Relaxed structures from a DFT study of the Si adatom on Hf/Si-terminated FeB-type HfSi(001)

They can include metastable forms and reference structures, such as a clean host or a free molecule. Learned potentials proposed many of the starting structures, and made any amorphous part.

The clean face (8 Hf and 8 Si atoms), relaxed in r2SCAN with the first 6 atoms held:
16
Lattice="3.7711 0 0 0 6.8676 0 0 0 24" pbc="T T F"
Hf 0.943 5.662 6.5
Si 2.828 3.729 6.57
Si 2.828 0.295 7.728
Hf 0.943 2.229 7.798
Hf 2.828 4.639 9.113
Si 0.943 6.572 9.183
Si 0.943 3.129 10.323
Hf 2.828 1.202 10.388
Si 2.828 3.715 11.78
Hf 0.943 5.643 11.764
Si 2.828 0.271 12.964
Hf 0.943 2.188 12.984
Hf 2.828 4.591 14.311
Si 0.943 6.572 14.562
Hf 2.828 1.411 15.479
Si 0.943 3.199 15.601

A slab (32 Hf and 32 Si atoms), relaxed in r2SCAN with the first 24 atoms held:
64
Lattice="7.5422 -6.8676 0 7.5422 6.8676 0 0 0 24" pbc="T T F"
Hf 4.714 -1.205 6.5
Hf 8.485 -1.205 6.5
Hf 12.256 -1.205 6.5
Hf 8.485 5.662 6.5
Si 6.599 -3.138 6.57
Si 10.37 -3.139 6.57
Si 6.599 3.729 6.57
Si 10.37 3.729 6.57
Si 2.828 0.295 7.728
Si 6.599 0.295 7.728
Si 10.37 0.295 7.728
Si 14.142 0.295 7.728
Hf 8.485 -4.639 7.798
Hf 4.714 2.229 7.798
Hf 8.485 2.229 7.798
Hf 12.256 2.229 7.798
Hf 2.828 -2.229 9.113
Hf 6.599 -2.229 9.113
Hf 10.37 -2.229 9.113
Hf 6.599 4.639 9.113
Si 0.943 -0.295 9.183
Si 4.714 -0.295 9.183
Si 8.485 -0.295 9.183
Si 12.256 -0.295 9.183
Si 4.714 -3.739 10.325
Si 8.485 -3.739 10.325
Si 4.714 3.129 10.325
Si 8.485 3.129 10.325
Hf 6.599 -5.665 10.388
Hf 2.828 1.203 10.388
Hf 6.599 1.203 10.388
Hf 10.37 1.203 10.388
Si 6.599 -3.153 11.778
Si 10.37 -3.153 11.778
Hf 4.714 -1.225 11.765
Hf 8.485 -1.225 11.765
Hf 12.256 -1.226 11.765
Si 6.599 3.714 11.778
Si 10.37 3.714 11.778
Hf 8.485 5.642 11.765
Hf 8.485 -4.679 12.984
Si 2.828 0.271 12.965
Si 6.599 0.271 12.965
Si 10.37 0.271 12.965
Si 14.142 0.271 12.965
Hf 4.714 2.189 12.984
Hf 8.485 2.189 12.984
Hf 12.256 2.189 12.984
Hf 2.828 -2.278 14.311
Hf 6.599 -2.278 14.311
Hf 10.37 -2.278 14.311
Hf 6.599 4.589 14.311
Si 0.943 -0.296 14.564
Si 4.714 -0.296 14.564
Si 8.485 -0.296 14.564
Si 12.256 -0.296 14.564
Hf 6.599 -5.457 15.48
Hf 2.828 1.411 15.48
Hf 6.599 1.411 15.48
Hf 10.37 1.411 15.48
Si 4.714 -3.669 15.603
Si 8.485 -3.669 15.603
Si 4.714 3.199 15.603
Si 8.485 3.199 15.603

A slab (32 Hf and 33 Si atoms), relaxed in r2SCAN with the first 24 atoms held:
65
Lattice="7.5422 -6.8676 0 7.5422 6.8676 0 0 0 24" pbc="T T F"
Hf 4.714 -1.205 6.5
Hf 8.485 -1.205 6.5
Hf 12.256 -1.205 6.5
Hf 8.485 5.662 6.5
Si 6.599 -3.138 6.57
Si 10.37 -3.139 6.57
Si 6.599 3.729 6.57
Si 10.37 3.729 6.57
Si 2.828 0.295 7.728
Si 6.599 0.295 7.728
Si 10.37 0.295 7.728
Si 14.142 0.295 7.728
Hf 8.485 -4.639 7.798
Hf 4.714 2.229 7.798
Hf 8.485 2.229 7.798
Hf 12.256 2.229 7.798
Hf 2.828 -2.229 9.113
Hf 6.599 -2.229 9.113
Hf 10.37 -2.229 9.113
Hf 6.599 4.639 9.113
Si 0.943 -0.295 9.183
Si 4.714 -0.295 9.183
Si 8.485 -0.295 9.183
Si 12.256 -0.295 9.183
Si 4.718 -3.737 10.332
Si 8.485 -3.748 10.339
Si 4.709 3.131 10.332
Si 8.485 3.128 10.323
Hf 6.6 -5.666 10.397
Hf 2.828 1.201 10.397
Hf 6.594 1.204 10.384
Hf 10.376 1.204 10.384
Hf 8.485 -1.242 11.691
Si 6.591 -3.14 11.811
Si 10.379 -3.14 11.811
Hf 4.681 -1.232 11.756
Hf 12.289 -1.232 11.756
Si 6.604 3.704 11.785
Si 10.366 3.704 11.785
Hf 8.485 5.647 11.769
Si 6.547 0.258 12.925
Si 10.423 0.257 12.925
Hf 8.485 -4.626 13.042
Si 2.813 0.281 12.977
Si 14.157 0.28 12.977
Hf 4.709 2.188 12.993
Hf 8.485 2.172 12.963
Hf 12.261 2.188 12.992
Si 8.485 -0.292 14.177
Hf 2.792 -2.312 14.337
Hf 6.635 4.555 14.337
Hf 6.553 -2.245 14.39
Hf 10.416 -2.245 14.39
Si 4.662 -0.306 14.545
Si 12.307 -0.306 14.545
Si 0.942 -0.272 14.588
Hf 6.602 -5.423 15.497
Hf 6.667 1.212 15.522
Hf 10.303 1.212 15.522
Hf 2.825 1.445 15.497
Si 4.636 -3.738 15.622
Si 4.791 3.13 15.622
Si 8.485 3.092 15.59
Si 8.485 -3.578 15.731
Si 8.485 -1.049 16.331

A slab (32 Hf and 33 Si atoms), relaxed in r2SCAN with the first 24 atoms held:
65
Lattice="7.5422 -6.8676 0 7.5422 6.8676 0 0 0 24" pbc="T T F"
Hf 4.714 -1.205 6.5
Hf 8.485 -1.205 6.5
Hf 12.256 -1.205 6.5
Hf 8.485 5.662 6.5
Si 6.599 -3.138 6.57
Si 10.37 -3.139 6.57
Si 6.599 3.729 6.57
Si 10.37 3.729 6.57
Si 2.828 0.295 7.728
Si 6.599 0.295 7.728
Si 10.37 0.295 7.728
Si 14.142 0.295 7.728
Hf 8.485 -4.639 7.798
Hf 4.714 2.229 7.798
Hf 8.485 2.229 7.798
Hf 12.256 2.229 7.798
Hf 2.828 -2.229 9.113
Hf 6.599 -2.229 9.113
Hf 10.37 -2.229 9.113
Hf 6.599 4.639 9.113
Si 0.943 -0.295 9.183
Si 4.714 -0.295 9.183
Si 8.485 -0.295 9.183
Si 12.256 -0.295 9.183
Si 4.715 -3.739 10.323
Si 8.488 -3.738 10.331
Si 4.711 3.129 10.331
Si 8.484 3.128 10.323
Hf 6.602 -5.666 10.39
Hf 2.828 1.2 10.398
Hf 6.597 1.201 10.39
Hf 10.37 1.208 10.38
Si 6.598 -3.154 11.775
Si 10.37 -3.153 11.802
Hf 4.709 -1.227 11.762
Hf 8.483 -1.224 11.756
Hf 12.258 -1.224 11.756
Si 6.601 3.714 11.775
Si 10.371 3.713 11.776
Hf 8.49 5.641 11.762
Hf 8.475 -4.668 13.007
Si 2.828 0.277 12.99
Si 6.601 0.264 12.958
Si 10.371 0.286 12.951
Si 14.14 0.264 12.958
Hf 4.724 2.2 13.007
Hf 8.484 2.19 12.982
Hf 12.258 2.19 12.982
Hf 2.828 -2.287 14.314
Hf 6.598 -2.281 14.302
Hf 10.37 -2.248 14.342
Hf 6.601 4.586 14.302
Si 8.477 -0.289 14.542
Si 12.264 -0.289 14.542
Si 0.926 -0.312 14.561
Si 4.731 -0.312 14.561
Hf 6.584 -5.469 15.475
Hf 2.828 1.337 15.526
Hf 6.614 1.398 15.475
Hf 10.371 1.391 15.489
Si 4.71 -3.674 15.607
Si 8.477 -3.663 15.614
Si 4.721 3.204 15.614
Si 8.489 3.193 15.606
Si 10.37 -3.224 16.985

A slab (32 Hf and 33 Si atoms), relaxed in r2SCAN with the first 24 atoms held:
65
Lattice="7.5422 -6.8676 0 7.5422 6.8676 0 0 0 24" pbc="T T F"
Hf 4.714 -1.205 6.5
Hf 8.485 -1.205 6.5
Hf 12.256 -1.205 6.5
Hf 8.485 5.662 6.5
Si 6.599 -3.138 6.57
Si 10.37 -3.139 6.57
Si 6.599 3.729 6.57
Si 10.37 3.729 6.57
Si 2.828 0.295 7.728
Si 6.599 0.295 7.728
Si 10.37 0.295 7.728
Si 14.142 0.295 7.728
Hf 8.485 -4.639 7.798
Hf 4.714 2.229 7.798
Hf 8.485 2.229 7.798
Hf 12.256 2.229 7.798
Hf 2.828 -2.229 9.113
Hf 6.599 -2.229 9.113
Hf 10.37 -2.229 9.113
Hf 6.599 4.639 9.113
Si 0.943 -0.295 9.183
Si 4.714 -0.295 9.183
Si 8.485 -0.295 9.183
Si 12.256 -0.295 9.183
Si 4.711 -3.739 10.323
Si 8.485 -3.744 10.335
Si 4.717 3.128 10.323
Si 8.485 3.132 10.323
Hf 6.594 -5.667 10.39
Hf 2.834 1.201 10.39
Hf 6.602 1.203 10.386
Hf 10.367 1.203 10.386
Si 6.59 -3.164 11.788
Si 10.38 -3.164 11.788
Hf 4.715 -1.227 11.756
Hf 8.485 -1.244 11.762
Hf 12.254 -1.227 11.756
Si 6.604 3.724 11.775
Si 10.366 3.724 11.775
Hf 8.485 5.653 11.759
Hf 8.485 -4.675 12.98
Si 2.838 0.284 12.974
Si 6.614 0.257 12.958
Si 10.356 0.256 12.958
Si 14.132 0.284 12.974
Hf 4.748 2.19 12.979
Hf 8.485 2.191 12.983
Hf 12.222 2.19 12.979
Hf 6.628 -2.317 14.332
Hf 10.342 -2.317 14.332
Hf 2.792 -2.242 14.307
Hf 6.635 4.626 14.307
Si 4.77 -0.328 14.528
Si 12.2 -0.328 14.528
Si 8.485 -0.304 14.557
Si 0.943 -0.23 14.643
Hf 6.433 -5.463 15.489
Hf 2.994 1.405 15.489
Hf 6.618 1.419 15.481
Hf 10.352 1.418 15.481
Si 8.485 -3.77 15.639
Si 4.636 -3.611 15.601
Si 8.485 3.217 15.601
Si 4.791 3.257 15.601
Si 0.943 0.822 16.981

A slab (32 Hf and 33 Si atoms), relaxed in r2SCAN with the first 24 atoms held:
65
Lattice="7.5422 -6.8676 0 7.5422 6.8676 0 0 0 24" pbc="T T F"
Hf 4.714 -1.205 6.5
Hf 8.485 -1.205 6.5
Hf 12.256 -1.205 6.5
Hf 8.485 5.662 6.5
Si 6.599 -3.138 6.57
Si 10.37 -3.139 6.57
Si 6.599 3.729 6.57
Si 10.37 3.729 6.57
Si 2.828 0.295 7.728
Si 6.599 0.295 7.728
Si 10.37 0.295 7.728
Si 14.142 0.295 7.728
Hf 8.485 -4.639 7.798
Hf 4.714 2.229 7.798
Hf 8.485 2.229 7.798
Hf 12.256 2.229 7.798
Hf 2.828 -2.229 9.113
Hf 6.599 -2.229 9.113
Hf 10.37 -2.229 9.113
Hf 6.599 4.639 9.113
Si 0.943 -0.295 9.183
Si 4.714 -0.295 9.183
Si 8.485 -0.295 9.183
Si 12.256 -0.295 9.183
Si 4.713 -3.741 10.33
Si 8.483 -3.738 10.321
Si 4.716 3.13 10.321
Si 8.486 3.127 10.33
Hf 6.601 -5.666 10.392
Hf 2.828 1.198 10.382
Hf 6.598 1.202 10.392
Hf 10.371 1.201 10.4
Si 10.37 -3.172 11.756
Si 6.602 -3.149 11.775
Hf 4.719 -1.221 11.758
Hf 8.502 -1.222 11.787
Hf 12.238 -1.222 11.787
Si 6.596 3.719 11.775
Si 10.37 3.715 11.787
Hf 8.479 5.646 11.758
Hf 8.478 -4.69 12.976
Si 2.828 0.265 12.953
Si 6.611 0.273 12.968
Si 10.37 0.297 12.986
Si 14.13 0.273 12.967
Hf 4.721 2.178 12.976
Hf 8.475 2.199 13.006
Hf 12.266 2.199 13.006
Hf 10.371 -2.371 14.304
Hf 2.828 -2.256 14.31
Hf 6.651 -2.26 14.301
Hf 6.548 4.607 14.301
Si 0.913 -0.298 14.542
Si 4.744 -0.298 14.541
Si 8.543 -0.306 14.656
Si 12.199 -0.305 14.652
Hf 6.57 -5.464 15.494
Hf 2.828 1.35 15.475
Hf 6.629 1.403 15.494
Hf 10.371 1.591 15.54
Si 8.488 -3.723 15.615
Si 4.776 -3.572 15.613
Si 4.71 3.144 15.615
Si 8.423 3.295 15.614
Si 10.376 -0.827 16.399
